Relaxed point defects in Ca2Pt2Si (C2/c)

Each is one defect in a periodic cell, named by the atoms that it adds and removes. Nearby atoms may have rearranged, and its site needn't be the most stable one. Unless it was free, the lattice is the bulk crystal's, which may come from another functional.

One Ca vacancy (Ca23Pt24Si12), relaxed in r2SCAN:
59
Lattice="9.558 0 0.0876 -14.3369 -8.5303 -0.1314 -15.9998 -17.0606 -15.3455" pbc="T T T"
Pt -24.364 -24.85 -15.376
Pt -14.797 -19.181 -15.318
Pt -12.411 -17.857 -15.311
Ca -24.314 -22.041 -14.269
Ca -19.57 -19.207 -14.224
Si -21.14 -22.21 -13.489
Si -16.417 -19.442 -13.479
Si -11.587 -16.519 -13.391
Ca -18.035 -22.156 -12.834
Ca -8.215 -16.416 -12.751
Ca -13.319 -19.078 -12.694
Pt -25.161 -20.68 -11.614
Pt -17.95 -19.163 -11.601
Pt -20.335 -17.811 -11.574
Pt -13.181 -16.311 -11.525
Pt -15.567 -14.964 -11.488
Pt -8.386 -13.44 -11.526
Ca -15.558 -17.764 -10.351
Ca -10.73 -14.959 -10.406
Ca -5.988 -12.087 -10.336
Si -12.365 -17.607 -9.624
Si -7.599 -14.746 -9.579
Si -2.82 -11.925 -9.531
Ca -18.78 -17.769 -8.936
Ca -13.979 -14.911 -8.898
Ca -9.22 -12.084 -8.862
Pt -18.738 -14.97 -7.804
Pt -13.961 -12.12 -7.762
Pt -11.586 -16.301 -7.68
Pt -9.171 -9.279 -7.713
Pt -6.809 -13.454 -7.638
Pt -2.03 -10.611 -7.589
Ca -11.556 -13.499 -6.559
Ca -6.768 -10.652 -6.492
Ca -1.993 -7.814 -6.447
Si -17.938 -13.668 -5.862
Si -13.179 -10.811 -5.819
Si -8.397 -7.975 -5.758
Ca -14.791 -13.506 -5.083
Ca -9.998 -10.649 -5.054
Ca -5.246 -7.798 -4.982
Pt -12.383 -12.119 -3.89
Pt -5.192 -10.598 -3.858
Pt -7.602 -9.27 -3.807
Pt -0.425 -7.771 -3.795
Pt -2.829 -6.442 -3.78
Pt 4.36 -4.911 -3.813
Ca -12.332 -9.258 -2.764
Ca -7.624 -6.364 -2.657
Ca -2.761 -3.548 -2.649
Si -9.175 -9.073 -1.952
Si -4.445 -6.199 -1.964
Si 0.384 -3.391 -1.897
Ca -5.905 -9.168 -1.138
Ca 3.552 -3.541 -1.138
Ca -1.427 -6.538 -0.981
Pt -5.988 -6.376 -0.092
Pt -1.188 -3.641 -0.066
Pt -3.659 -4.879 -0.036
